Relaxed structures from a DFT study of NH2 adsorbed on Al-terminated γ-TiAl(110)

They can include metastable forms and reference structures, such as a clean host or a free molecule. Learned potentials proposed many of the starting structures, and made any amorphous part.

A slab (Al48H2NTi36), relaxed in rev-vdW-DF2 with the first 48 atoms held:
87
Lattice="12.1905 0 0 -4.0635 11.2331 0 0 0 22.5" pbc="T T F"
Al 0 1.404 6
Al 4.064 1.404 6
Al 8.127 1.404 6
Al 0 4.212 6
Al 4.064 4.212 6
Al 8.127 4.212 6
Al 0 7.021 6
Al 4.064 7.021 6
Al 8.127 7.021 6
Al 0 9.829 6
Al 4.064 9.829 6
Al 8.127 9.829 6
Ti 2.032 0 7.404
Ti 6.095 0 7.404
Ti 10.159 0 7.404
Ti 2.032 2.808 7.404
Ti 6.095 2.808 7.404
Ti 10.159 2.808 7.404
Ti -2.032 5.617 7.404
Ti 2.032 5.617 7.404
Ti 6.095 5.617 7.404
Ti -2.032 8.425 7.404
Ti 2.032 8.425 7.404
Ti 6.095 8.425 7.404
Al 0 1.404 8.808
Al 4.064 1.404 8.808
Al 8.127 1.404 8.808
Al 0 4.212 8.808
Al 4.064 4.212 8.808
Al 8.127 4.212 8.808
Al 0 7.021 8.808
Al 4.064 7.021 8.808
Al 8.127 7.021 8.808
Al 0 9.829 8.808
Al 4.064 9.829 8.808
Al 8.127 9.829 8.808
Ti 2.032 0 10.212
Ti 6.095 0 10.212
Ti 10.159 0 10.212
Ti 2.032 2.808 10.212
Ti 6.095 2.808 10.212
Ti 10.159 2.808 10.212
Ti -2.032 5.617 10.212
Ti 2.032 5.617 10.212
Ti 6.095 5.617 10.212
Ti -2.032 8.425 10.212
Ti 2.032 8.425 10.212
Ti 6.095 8.425 10.212
Al -0.015 1.392 11.618
Al 8.142 1.393 11.619
Al -0.015 4.224 11.619
Al 8.142 4.224 11.618
Al -0.001 7.028 11.633
Al 4.062 7.008 11.644
Al 8.128 7.024 11.633
Al 0.002 9.842 11.644
Al 4.064 9.822 11.633
Al 8.126 9.825 11.633
Al 4.066 1.421 11.656
Al 4.062 4.195 11.656
Ti 1.928 2.807 12.969
Ti 6.199 2.809 12.969
Ti 10.159 2.808 13.043
Ti -2.029 5.627 13.042
Ti -2.03 8.427 13.047
Ti 2.032 8.425 13.043
Ti 6.094 8.423 13.047
Ti 6.092 11.222 13.042
Ti 2.021 0.006 13.053
Ti 6.11 0.002 13.053
Ti 2.017 5.614 13.053
Ti 6.106 5.611 13.053
Al 4.066 1.349 14.413
Al -0.004 1.4 14.367
Al 8.13 1.402 14.37
Al -0.003 4.215 14.37
Al 8.131 4.216 14.367
Al 4.061 4.267 14.414
Al -0.003 7.026 14.367
Al 4.059 7.024 14.372
Al 8.132 7.024 14.364
Al 0.005 9.826 14.372
Al 4.066 9.824 14.367
Al 8.123 9.826 14.364
N 4.065 2.808 15.757
H 3.234 2.806 16.361
H 4.898 2.81 16.358

A slab (Al48H2NTi36), relaxed in rev-vdW-DF2 with the first 48 atoms held:
87
Lattice="12.1905 0 0 -4.0635 11.2331 0 0 0 22.5" pbc="T T F"
Al 0 1.404 6
Al 4.064 1.404 6
Al 8.127 1.404 6
Al 0 4.212 6
Al 4.064 4.212 6
Al 8.127 4.212 6
Al 0 7.021 6
Al 4.064 7.021 6
Al 8.127 7.021 6
Al 0 9.829 6
Al 4.064 9.829 6
Al 8.127 9.829 6
Ti 2.032 0 7.404
Ti 6.095 0 7.404
Ti 10.159 0 7.404
Ti 2.032 2.808 7.404
Ti 6.095 2.808 7.404
Ti 10.159 2.808 7.404
Ti -2.032 5.617 7.404
Ti 2.032 5.617 7.404
Ti 6.095 5.617 7.404
Ti -2.032 8.425 7.404
Ti 2.032 8.425 7.404
Ti 6.095 8.425 7.404
Al 0 1.404 8.808
Al 4.064 1.404 8.808
Al 8.127 1.404 8.808
Al 0 4.212 8.808
Al 4.064 4.212 8.808
Al 8.127 4.212 8.808
Al 0 7.021 8.808
Al 4.064 7.021 8.808
Al 8.127 7.021 8.808
Al 0 9.829 8.808
Al 4.064 9.829 8.808
Al 8.127 9.829 8.808
Ti 2.032 0 10.212
Ti 6.095 0 10.212
Ti 10.159 0 10.212
Ti 2.032 2.808 10.212
Ti 6.095 2.808 10.212
Ti 10.159 2.808 10.212
Ti -2.032 5.617 10.212
Ti 2.032 5.617 10.212
Ti 6.095 5.617 10.212
Ti -2.032 8.425 10.212
Ti 2.032 8.425 10.212
Ti 6.095 8.425 10.212
Al 0.022 1.404 11.607
Al 0.012 4.234 11.61
Al 4.059 4.207 11.636
Al 0.001 7.044 11.63
Al 4.065 7.03 11.639
Al 8.109 6.988 11.631
Al -0.003 9.84 11.638
Al 8.126 9.807 11.611
Al 4.042 1.402 11.659
Al 8.133 1.405 11.661
Al 8.113 4.184 11.654
Al 4.061 9.851 11.65
Ti 2.009 2.838 13.034
Ti 10.268 2.82 13.007
Ti -2.023 5.604 13.035
Ti 2.013 5.671 13.011
Ti -2.085 8.392 13.01
Ti 6.105 8.402 13.041
Ti -2.064 11.201 13.039
Ti 6.19 11.224 13.003
Ti 6.074 5.546 13.078
Ti 2.044 8.504 13.076
Ti 6.074 0.067 13.151
Ti 6.051 2.737 13.155
Al 8.395 1.41 14.342
Al -0.011 7.044 14.346
Al -0.123 9.788 14.348
Al 0.027 1.404 14.36
Al 8.172 4.162 14.362
Al 0.027 4.25 14.355
Al 3.936 4.256 14.357
Al 4.056 7.042 14.361
Al 8.117 6.972 14.361
Al 8.13 9.794 14.358
Al 4.13 9.87 14.369
Al 3.657 1.401 14.583
N 5.489 1.397 15.088
H 5.895 0.569 15.554
H 5.897 2.22 15.562
